Relaxed structures: Fd-3m TiW(111) [bcc (111)] on Fm-3m Pd(110)

5 cells of TiW(111) on 8 of Pd(110), with [1-21] along [001]; the film is strained by +0.4% and −1.7% in the plane and +0.8% along its normal. The learned potential PET-MAD placed the film on the substrate, for up to three pairs of terminations. DFT then relaxed up to 6 Å on each side of the interface, with the rest of the substrate held and the rest of the film rigid, and the same atoms of each slab alone.

The interface (72 Pd, 40 Ti and 40 W atoms), relaxed in r2SCAN+rVV10:
152
Lattice="0 7.7944 0 -11.023 -3.8972 0 0 0 40.32" pbc="T T F"
Pd -11.015 0 7.339
Pd -8.26 0 7.339
Pd -5.504 0 7.339
Pd -2.748 0 7.339
Pd -11.015 3.897 7.339
Pd -8.26 3.897 7.339
Pd -5.504 3.897 7.339
Pd -2.748 3.897 7.339
Pd -9.638 -1.948 8.608
Pd -6.882 -1.948 8.608
Pd -9.638 1.949 8.608
Pd -6.882 1.949 8.608
Pd -4.127 1.949 8.608
Pd -1.371 1.949 8.608
Pd -4.127 5.847 8.608
Pd -1.371 5.847 8.608
Pd -11.017 -3.895 10.021
Pd -11.017 0.002 10.021
Pd -8.261 0.002 10.021
Pd -5.505 0.002 10.021
Pd -2.749 0.002 10.021
Pd -8.261 3.899 10.021
Pd -5.505 3.899 10.021
Pd -2.749 3.899 10.021
Pd -9.644 -1.948 11.393
Pd -6.888 -1.948 11.393
Pd -9.644 1.95 11.393
Pd -6.888 1.949 11.393
Pd -4.133 1.95 11.393
Pd -1.377 1.95 11.393
Pd -4.133 5.847 11.393
Pd -1.377 5.847 11.393
Pd -8.267 0 12.741
Pd -5.512 0 12.741
Pd -2.756 0 12.741
Pd 0 0 12.741
Pd -8.267 3.897 12.741
Pd -5.512 3.897 12.741
Pd -2.756 3.897 12.741
Pd 0 3.897 12.741
Pd -9.612 -1.953 14.11
Pd -1.394 1.946 14.076
Pd -4.173 5.841 14.11
Pd -1.363 5.847 14.078
Pd -6.891 -1.983 14.209
Pd -9.637 1.95 14.163
Pd -4.144 1.949 14.162
Pd -6.891 1.963 14.155
Pd -10.986 -3.854 15.448
Pd -2.798 3.944 15.446
Pd -11.012 -0.04 15.479
Pd -8.228 -0.009 15.517
Pd -5.559 -0.013 15.519
Pd -2.772 -0.043 15.478
Pd -8.25 3.878 15.618
Pd -5.529 3.874 15.619
Pd -1.45 2.04 16.743
Pd -1.314 5.936 16.746
Pd -9.529 -1.957 16.854
Pd -4.255 5.838 16.856
Pd -9.731 1.775 16.955
Pd -4.055 1.773 16.953
Pd -6.894 2.038 16.996
Pd -6.889 5.255 17.87
Pd -0.16 0.351 18.157
Pd -2.605 4.24 18.154
Pd -8.2 -0.058 18.261
Pd -5.591 -0.058 18.262
Pd -2.724 -0.491 18.631
Pd -0.033 3.415 18.628
Pd -8.73 3.31 18.743
Pd -5.056 3.302 18.747
Ti -2.409 1.964 19.16
Ti -0.354 5.867 19.161
Ti -9.14 -2.06 19.398
Ti -4.648 5.732 19.396
Ti -6.898 1.832 19.522
Ti -9.198 0.671 20.471
Ti -4.588 0.674 20.465
Ti -6.893 4.509 20.464
Ti -0.308 0.608 20.592
Ti -2.455 4.505 20.588
W -6.894 -0.665 21.221
W -2.497 -0.686 21.378
W -9.08 3.237 21.415
W -4.709 3.235 21.418
W -0.27 3.213 21.375
W -9.096 -1.967 22.201
W -6.898 1.913 22.245
W -2.488 1.918 22.2
W -4.697 5.828 22.201
W -0.281 5.815 22.202
Ti -9.107 0.616 23.219
Ti -4.693 0.615 23.213
Ti -0.283 0.616 23.233
Ti -6.899 4.534 23.219
Ti -2.493 4.512 23.231
Ti -6.899 -0.673 24.034
Ti -2.49 -0.678 24.082
Ti -9.105 3.215 24.092
Ti -4.691 3.216 24.091
Ti -0.286 3.22 24.081
W -9.105 -1.976 25.009
W -6.901 1.922 25.009
W -2.492 1.922 25.009
W -4.696 5.819 25.009
W -0.287 5.819 25.009
W -9.105 0.623 25.931
W -4.696 0.623 25.931
W -0.287 0.623 25.931
W -6.901 4.52 25.931
W -2.492 4.52 25.931
Ti -6.901 -0.676 26.853
Ti -2.492 -0.676 26.853
Ti -9.105 3.221 26.853
Ti -4.696 3.221 26.853
Ti -0.287 3.221 26.853
Ti -9.105 -1.976 27.775
Ti -6.901 1.922 27.775
Ti -2.492 1.922 27.775
Ti -4.696 5.819 27.775
Ti -0.287 5.819 27.775
W -9.107 0.617 28.686
W -4.698 0.617 28.686
W -0.288 0.617 28.686
W -6.902 4.514 28.686
W -2.493 4.514 28.686
W -6.902 -0.684 29.597
W -2.493 -0.683 29.597
W -9.107 3.214 29.597
W -4.697 3.214 29.597
W -0.288 3.214 29.597
Ti -9.106 -1.983 30.499
Ti -6.901 1.915 30.499
Ti -2.492 1.915 30.499
Ti -4.697 5.812 30.499
Ti -0.287 5.812 30.499
Ti -9.103 0.611 31.576
Ti -4.694 0.611 31.576
Ti -0.285 0.611 31.576
Ti -6.899 4.508 31.576
Ti -2.489 4.508 31.576
W -6.898 -0.691 32.273
W -2.489 -0.691 32.273
W -9.102 3.207 32.273
W -4.693 3.207 32.273
W -0.284 3.207 32.273
W -9.105 -1.99 32.99
W -6.9 1.907 32.99
W -2.491 1.907 32.99
W -4.696 5.804 32.99
W -0.286 5.804 32.99

The strained slab of Fd-3m TiW(111) [bcc (111)] alone (40 Ti and 40 W atoms), relaxed in r2SCAN+rVV10:
80
Lattice="0 7.7944 0 -11.023 -3.8972 0 0 0 26.88" pbc="T T F"
Ti -9.129 -1.919 6.744
Ti -6.93 1.951 6.745
Ti -2.536 1.983 6.743
Ti -4.745 5.861 6.744
Ti -0.325 5.891 6.743
Ti -9.12 0.61 7.683
Ti -4.698 0.604 7.683
Ti -0.295 0.614 7.684
Ti -6.911 4.499 7.682
Ti -2.495 4.508 7.683
W -6.905 -0.716 8.424
W -2.491 -0.716 8.432
W -9.11 3.182 8.431
W -4.698 3.181 8.427
W -0.29 3.182 8.435
W -9.107 -2.005 9.356
W -6.902 1.891 9.355
W -2.493 1.893 9.356
W -4.697 5.788 9.355
W -0.288 5.79 9.357
Ti -9.103 0.581 10.324
Ti -4.695 0.581 10.323
Ti -0.285 0.582 10.325
Ti -6.899 4.479 10.323
Ti -2.491 4.479 10.324
Ti -6.9 -0.701 11.193
Ti -2.491 -0.701 11.195
Ti -9.105 3.196 11.194
Ti -4.696 3.196 11.193
Ti -0.287 3.197 11.195
W -9.102 -1.993 12.132
W -6.897 1.904 12.132
W -2.488 1.904 12.132
W -4.693 5.802 12.132
W -0.284 5.802 12.132
W -9.102 0.605 13.054
W -4.693 0.605 13.054
W -0.284 0.605 13.054
W -6.897 4.503 13.054
W -2.488 4.503 13.054
Ti -6.897 -0.694 13.976
Ti -2.488 -0.694 13.976
Ti -9.102 3.204 13.976
Ti -4.693 3.204 13.976
Ti -0.284 3.204 13.976
Ti -9.102 -1.993 14.898
Ti -6.897 1.904 14.898
Ti -2.488 1.904 14.898
Ti -4.693 5.802 14.898
Ti -0.284 5.802 14.898
W -9.103 0.6 15.81
W -4.694 0.6 15.81
W -0.285 0.6 15.81
W -6.899 4.497 15.81
W -2.49 4.497 15.81
W -6.899 -0.701 16.721
W -2.489 -0.701 16.721
W -9.103 3.196 16.721
W -4.694 3.196 16.721
W -0.285 3.196 16.721
Ti -9.102 -2 17.623
Ti -6.898 1.897 17.623
Ti -2.488 1.897 17.623
Ti -4.693 5.795 17.623
Ti -0.284 5.795 17.623
Ti -9.1 0.593 18.7
Ti -4.691 0.593 18.7
Ti -0.281 0.593 18.7
Ti -6.895 4.491 18.7
Ti -2.486 4.491 18.7
W -6.894 -0.708 19.397
W -2.485 -0.708 19.397
W -9.099 3.189 19.397
W -4.69 3.189 19.397
W -0.28 3.189 19.397
W -9.101 -2.007 20.113
W -6.897 1.89 20.113
W -2.488 1.89 20.113
W -4.692 5.787 20.113
W -0.283 5.787 20.113

The interface (72 Pd, 40 Ti and 40 W atoms), relaxed in r2SCAN+rVV10:
152
Lattice="0 7.7944 0 -11.023 -3.8972 0 0 0 40.32" pbc="T T F"
Pd -11.015 0 7.164
Pd -8.26 0 7.164
Pd -5.504 0 7.164
Pd -2.748 0 7.164
Pd -11.015 3.897 7.164
Pd -8.26 3.897 7.164
Pd -5.504 3.897 7.164
Pd -2.748 3.897 7.164
Pd -9.638 -1.948 8.433
Pd -6.882 -1.948 8.433
Pd -9.638 1.949 8.433
Pd -6.882 1.949 8.433
Pd -4.127 1.949 8.433
Pd -1.371 1.949 8.433
Pd -4.127 5.847 8.433
Pd -1.371 5.847 8.433
Pd -11.017 -3.895 9.845
Pd -11.017 0.002 9.845
Pd -8.261 0.002 9.845
Pd -5.505 0.002 9.845
Pd -2.749 0.002 9.845
Pd -8.261 3.899 9.845
Pd -5.505 3.899 9.845
Pd -2.749 3.899 9.845
Pd -9.644 -1.948 11.217
Pd -6.888 -1.948 11.217
Pd -9.644 1.95 11.217
Pd -6.888 1.949 11.217
Pd -4.133 1.95 11.217
Pd -1.377 1.95 11.217
Pd -4.133 5.847 11.217
Pd -1.377 5.847 11.217
Pd -8.267 0 12.565
Pd -5.512 0 12.565
Pd -2.756 0 12.565
Pd 0 0 12.565
Pd -8.267 3.897 12.565
Pd -5.512 3.897 12.565
Pd -2.756 3.897 12.565
Pd 0 3.897 12.565
Pd -9.617 -1.906 13.937
Pd -9.667 1.928 13.912
Pd -1.405 1.982 13.941
Pd -1.361 5.834 13.913
Pd -6.881 -1.961 14.025
Pd -6.861 1.936 13.957
Pd -4.136 1.928 14.025
Pd -4.155 5.84 13.964
Pd -11.019 -3.748 15.242
Pd -8.227 0.038 15.313
Pd -2.828 -0.029 15.324
Pd -8.2 3.862 15.288
Pd -2.785 3.928 15.326
Pd -5.548 -0.047 15.408
Pd -5.458 3.855 15.383
Pd 0 3.783 15.498
Pd -9.714 2.071 16.525
Pd -1.287 5.968 16.518
Pd -9.335 -1.965 16.681
Pd -1.673 1.912 16.702
Pd -6.768 1.941 16.792
Pd -4.237 5.831 16.818
Pd -6.915 4.724 17.512
Pd -4.142 0.814 17.609
Pd -10.987 -3.621 17.916
Pd -8.585 0.27 17.975
Pd -2.365 4.167 17.988
Pd -4.842 3.248 18.352
Pd -6.163 -0.763 18.485
Pd -10.988 -0.854 18.621
Pd -8.616 3.026 18.704
Pd -2.318 6.942 18.706
Ti -10.972 1.711 18.995
Ti -8.715 -2.156 19.174
Ti -2.229 1.74 19.178
Ti -6.528 1.622 19.288
Ti -4.342 5.519 19.322
W -4.335 0.37 20.405
W -6.581 4.282 20.379
W -10.969 -3.505 20.49
W -8.787 0.415 20.521
W -2.105 4.309 20.529
W -6.554 -0.919 21.218
W -4.365 2.978 21.18
W -10.963 -0.939 21.305
W -8.756 3.004 21.316
W -2.151 6.897 21.325
Ti -8.753 -2.207 22.105
Ti -10.96 1.679 22.087
Ti -6.553 1.678 22.115
Ti -2.156 1.691 22.1
Ti -4.356 5.57 22.127
Ti -10.966 -3.513 23.14
Ti -8.757 0.382 23.146
Ti -4.356 0.388 23.126
Ti -6.55 4.282 23.119
Ti -2.149 4.273 23.146
W -10.966 -0.919 24.041
W -6.551 -0.927 24.029
W -8.757 2.983 24.039
W -4.355 2.971 24.024
W -2.151 6.878 24.044
W -8.77 -2.225 24.937
W -10.974 1.672 24.937
W -6.565 1.672 24.937
W -2.156 1.672 24.937
W -4.36 5.569 24.937
Ti -10.974 -3.525 25.859
Ti -8.77 0.373 25.859
Ti -4.36 0.373 25.859
Ti -6.565 4.27 25.859
Ti -2.156 4.27 25.859
Ti -10.974 -0.926 26.781
Ti -6.565 -0.926 26.781
Ti -8.77 2.971 26.781
Ti -4.36 2.971 26.781
Ti -2.156 6.868 26.781
W -8.77 -2.225 27.703
W -10.974 1.672 27.703
W -6.565 1.672 27.703
W -2.156 1.672 27.703
W -4.36 5.569 27.703
W -10.975 -3.526 28.615
W -8.77 0.371 28.615
W -4.361 0.371 28.615
W -6.565 4.268 28.615
W -2.156 4.268 28.615
Ti -10.974 -0.929 29.518
Ti -6.565 -0.929 29.518
Ti -8.77 2.968 29.518
Ti -4.36 2.968 29.518
Ti -2.156 6.865 29.518
Ti -8.769 -2.234 30.466
Ti -10.974 1.663 30.466
Ti -6.564 1.663 30.466
Ti -2.155 1.664 30.466
Ti -4.36 5.561 30.466
W -10.971 -3.541 31.45
W -8.766 0.357 31.45
W -4.357 0.357 31.45
W -6.562 4.254 31.45
W -2.152 4.254 31.45
W -10.969 -0.953 32.153
W -6.56 -0.953 32.153
W -8.765 2.945 32.153
W -4.355 2.945 32.153
W -2.151 6.842 32.153
Ti -8.766 -2.252 33.16
Ti -10.971 1.646 33.16
Ti -6.562 1.646 33.16
Ti -2.153 1.646 33.16
Ti -4.357 5.543 33.16

The strained slab of Fd-3m TiW(111) [bcc (111)] alone (40 Ti and 40 W atoms), relaxed in r2SCAN+rVV10:
80
Lattice="0 7.7944 0 -11.023 -3.8972 0 0 0 26.88" pbc="T T F"
Ti -8.743 -2.176 6.607
Ti -10.948 1.722 6.607
Ti -6.539 1.722 6.607
Ti -2.13 1.722 6.607
Ti -4.334 5.619 6.607
W -10.958 -3.483 7.623
W -8.753 0.414 7.623
W -4.344 0.414 7.623
W -6.548 4.312 7.623
W -2.139 4.311 7.623
W -10.958 -0.9 8.307
W -6.549 -0.9 8.307
W -8.754 2.997 8.307
W -4.345 2.997 8.307
W -2.14 6.895 8.307
Ti -8.755 -2.202 9.275
Ti -10.959 1.696 9.275
Ti -6.55 1.696 9.275
Ti -2.141 1.696 9.275
Ti -4.346 5.593 9.275
Ti -10.96 -3.505 10.221
Ti -8.756 0.392 10.221
Ti -4.346 0.392 10.221
Ti -6.551 4.289 10.221
Ti -2.142 4.289 10.221
W -10.962 -0.909 11.136
W -6.553 -0.909 11.136
W -8.757 2.989 11.136
W -4.348 2.989 11.136
W -2.143 6.886 11.136
W -8.761 -2.212 12.057
W -10.965 1.685 12.057
W -6.556 1.685 12.057
W -2.147 1.685 12.057
W -4.351 5.582 12.057
Ti -10.965 -3.511 12.979
Ti -8.761 0.386 12.979
Ti -4.351 0.386 12.979
Ti -6.556 4.283 12.979
Ti -2.147 4.283 12.979
Ti -10.965 -0.913 13.901
Ti -6.556 -0.913 13.901
Ti -8.761 2.984 13.901
Ti -4.351 2.984 13.901
Ti -2.147 6.881 13.901
W -8.761 -2.212 14.823
W -10.965 1.685 14.823
W -6.556 1.685 14.823
W -2.147 1.685 14.823
W -4.351 5.582 14.823
W -10.966 -3.513 15.735
W -8.761 0.384 15.735
W -4.352 0.384 15.735
W -6.556 4.281 15.735
W -2.147 4.281 15.735
Ti -10.965 -0.916 16.638
Ti -6.556 -0.916 16.638
Ti -8.761 2.981 16.638
Ti -4.351 2.981 16.638
Ti -2.147 6.878 16.638
Ti -8.76 -2.221 17.587
Ti -10.965 1.677 17.587
Ti -6.556 1.677 17.587
Ti -2.146 1.677 17.587
Ti -4.351 5.574 17.587
W -10.962 -3.527 18.57
W -8.757 0.37 18.57
W -4.348 0.37 18.57
W -6.553 4.267 18.57
W -2.143 4.267 18.57
W -10.96 -0.939 19.273
W -6.551 -0.939 19.273
W -8.756 2.958 19.273
W -4.346 2.958 19.273
W -2.142 6.855 19.273
Ti -8.758 -2.238 20.28
Ti -10.962 1.659 20.28
Ti -6.553 1.659 20.28
Ti -2.144 1.659 20.28
Ti -4.348 5.556 20.28

The interface (72 Pd, 40 Ti and 40 W atoms), relaxed in r2SCAN+rVV10:
152
Lattice="0 7.7944 0 -11.023 -3.8972 0 0 0 40.32" pbc="T T F"
Pd -11.015 0 7.291
Pd -8.26 0 7.291
Pd -5.504 0 7.291
Pd -2.748 0 7.291
Pd -11.015 3.897 7.291
Pd -8.26 3.897 7.291
Pd -5.504 3.897 7.291
Pd -2.748 3.897 7.291
Pd -9.638 -1.948 8.56
Pd -6.882 -1.948 8.56
Pd -9.638 1.949 8.56
Pd -6.882 1.949 8.56
Pd -4.127 1.949 8.56
Pd -1.371 1.949 8.56
Pd -4.127 5.847 8.56
Pd -1.371 5.847 8.56
Pd -11.017 -3.895 9.973
Pd -11.017 0.002 9.973
Pd -8.261 0.002 9.973
Pd -5.505 0.002 9.973
Pd -2.749 0.002 9.973
Pd -8.261 3.899 9.973
Pd -5.505 3.899 9.973
Pd -2.749 3.899 9.973
Pd -9.644 -1.948 11.345
Pd -6.888 -1.948 11.345
Pd -9.644 1.95 11.345
Pd -6.888 1.949 11.345
Pd -4.133 1.95 11.345
Pd -1.377 1.95 11.345
Pd -4.133 5.847 11.345
Pd -1.377 5.847 11.345
Pd -8.267 0 12.693
Pd -5.512 0 12.693
Pd -2.756 0 12.693
Pd 0 0 12.693
Pd -8.267 3.897 12.693
Pd -5.512 3.897 12.693
Pd -2.756 3.897 12.693
Pd 0 3.897 12.693
Pd -6.892 -1.954 14.076
Pd -9.658 -1.95 14.06
Pd -9.644 1.938 14.092
Pd -6.892 1.943 14.087
Pd -1.384 1.922 14.102
Pd -4.144 1.953 14.072
Pd -4.146 5.821 14.134
Pd -1.391 5.854 14.057
Pd -5.517 -0.019 15.422
Pd -8.284 3.894 15.395
Pd -2.768 3.889 15.443
Pd -0.031 3.908 15.407
Pd -8.269 -0.022 15.466
Pd -2.811 -0.027 15.464
Pd -11.014 3.852 15.475
Pd -5.549 3.888 15.508
Pd -9.717 -1.864 16.793
Pd -4.133 2.03 16.815
Pd -1.445 5.835 16.776
Pd -6.872 -1.94 16.865
Pd -1.373 1.839 16.899
Pd -9.607 1.851 16.942
Pd -6.985 1.904 16.881
Pd -4.252 5.641 17.166
Pd -8.42 4.064 18.005
Pd -5.424 0.14 18.052
Pd -0.072 3.939 18.112
Pd -2.802 -0.09 18.195
Pd -2.655 3.81 18.184
Pd -0.024 7.615 18.271
Pd -8.196 -0.371 18.63
Pd -5.774 3.499 18.628
W -10.256 -1.94 19.499
W -5.945 -1.847 19.516
W -3.792 1.938 19.515
W -8.155 2.084 19.524
W -1.512 5.83 19.494
W -1.498 0.805 20.343
W -10.267 0.81 20.404
W -6.035 0.843 20.436
W -8.072 4.738 20.446
W -3.8 4.688 20.365
Ti -3.732 -0.512 21.021
Ti -1.529 3.392 20.999
Ti -10.338 3.405 21.108
Ti -8.144 -0.495 21.295
Ti -5.938 3.404 21.285
Ti -1.538 6.008 22.15
Ti -10.368 -1.788 22.169
Ti -5.912 -1.774 22.201
Ti -8.159 2.117 22.22
Ti -3.715 2.103 22.166
W -10.355 0.802 23.101
W -5.938 0.807 23.124
W -1.528 0.796 23.059
W -8.14 4.706 23.136
W -3.727 4.696 23.078
W -8.155 -0.508 24.015
W -3.729 -0.509 23.962
W -10.366 3.393 23.981
W -5.931 3.391 24.01
W -1.538 3.388 23.959
Ti -10.349 -1.816 24.919
Ti -5.94 -1.816 24.919
Ti -8.145 2.082 24.919
Ti -3.735 2.082 24.919
Ti -1.531 5.979 24.919
Ti -10.349 0.782 25.841
Ti -5.94 0.782 25.841
Ti -1.531 0.782 25.841
Ti -8.145 4.68 25.841
Ti -3.735 4.68 25.841
W -8.145 -0.517 26.764
W -3.735 -0.517 26.764
W -10.349 3.381 26.764
W -5.94 3.381 26.764
W -1.531 3.381 26.764
W -10.349 -1.816 27.686
W -5.94 -1.816 27.686
W -8.145 2.082 27.686
W -3.735 2.082 27.686
W -1.531 5.979 27.686
Ti -10.35 0.779 28.588
Ti -5.94 0.779 28.588
Ti -1.531 0.779 28.588
Ti -8.145 4.676 28.588
Ti -3.736 4.676 28.588
Ti -8.147 -0.523 29.507
Ti -3.738 -0.523 29.507
Ti -10.351 3.374 29.507
Ti -5.942 3.374 29.507
Ti -1.533 3.374 29.507
W -10.351 -1.829 30.452
W -5.942 -1.829 30.452
W -8.147 2.068 30.452
W -3.737 2.068 30.452
W -1.533 5.965 30.452
W -10.347 0.77 31.415
W -5.938 0.77 31.415
W -1.528 0.77 31.415
W -8.142 4.667 31.415
W -3.733 4.667 31.415
Ti -8.146 -0.544 32.176
Ti -3.736 -0.544 32.176
Ti -10.35 3.353 32.176
Ti -5.941 3.353 32.176
Ti -1.532 3.353 32.176
Ti -10.357 -1.862 33.047
Ti -5.947 -1.862 33.047
Ti -8.152 2.035 33.047
Ti -3.743 2.035 33.047
Ti -1.538 5.932 33.047

The strained slab of Fd-3m TiW(111) [bcc (111)] alone (40 Ti and 40 W atoms), relaxed in r2SCAN+rVV10:
80
Lattice="0 7.7944 0 -11.023 -3.8972 0 0 0 26.88" pbc="T T F"
W -10.383 -1.822 6.8
W -5.974 -1.822 6.8
W -8.179 2.075 6.8
W -3.77 2.076 6.8
W -1.565 5.973 6.8
W -10.384 0.782 7.514
W -5.975 0.782 7.514
W -1.566 0.782 7.514
W -8.18 4.679 7.514
W -3.771 4.679 7.515
Ti -8.181 -0.513 8.197
Ti -3.772 -0.512 8.197
Ti -10.386 3.385 8.197
Ti -5.977 3.385 8.198
Ti -1.568 3.385 8.197
Ti -10.386 -1.815 9.274
Ti -5.977 -1.815 9.274
Ti -8.182 2.083 9.274
Ti -3.773 2.082 9.274
Ti -1.568 5.98 9.274
W -10.385 0.78 10.172
W -5.976 0.78 10.172
W -1.567 0.78 10.172
W -8.181 4.677 10.172
W -3.772 4.677 10.172
W -8.182 -0.524 11.048
W -3.773 -0.524 11.048
W -10.387 3.373 11.048
W -5.978 3.373 11.048
W -1.569 3.373 11.048
Ti -10.38 -1.829 11.984
Ti -5.971 -1.829 11.984
Ti -8.176 2.068 11.984
Ti -3.766 2.068 11.984
Ti -1.562 5.965 11.984
Ti -10.38 0.769 12.906
Ti -5.971 0.769 12.906
Ti -1.562 0.769 12.906
Ti -8.176 4.666 12.906
Ti -3.766 4.666 12.906
W -8.176 -0.53 13.828
W -3.766 -0.53 13.828
W -10.38 3.367 13.828
W -5.971 3.367 13.828
W -1.562 3.367 13.828
W -10.38 -1.829 14.75
W -5.971 -1.829 14.75
W -8.176 2.068 14.75
W -3.766 2.068 14.75
W -1.562 5.965 14.75
Ti -10.38 0.766 15.652
Ti -5.971 0.766 15.652
Ti -1.562 0.766 15.652
Ti -8.176 4.663 15.652
Ti -3.767 4.663 15.652
Ti -8.178 -0.536 16.571
Ti -3.769 -0.536 16.571
Ti -10.382 3.361 16.571
Ti -5.973 3.361 16.571
Ti -1.564 3.361 16.571
W -10.382 -1.842 17.516
W -5.973 -1.842 17.516
W -8.178 2.055 17.516
W -3.768 2.055 17.516
W -1.564 5.952 17.516
W -10.378 0.757 18.479
W -5.968 0.757 18.479
W -1.559 0.757 18.479
W -8.173 4.654 18.479
W -3.764 4.654 18.479
Ti -8.177 -0.558 19.24
Ti -3.767 -0.558 19.24
Ti -10.381 3.34 19.24
Ti -5.972 3.34 19.24
Ti -1.563 3.34 19.24
Ti -10.387 -1.876 20.111
Ti -5.978 -1.876 20.111
Ti -8.183 2.022 20.111
Ti -3.774 2.022 20.111
Ti -1.569 5.919 20.111
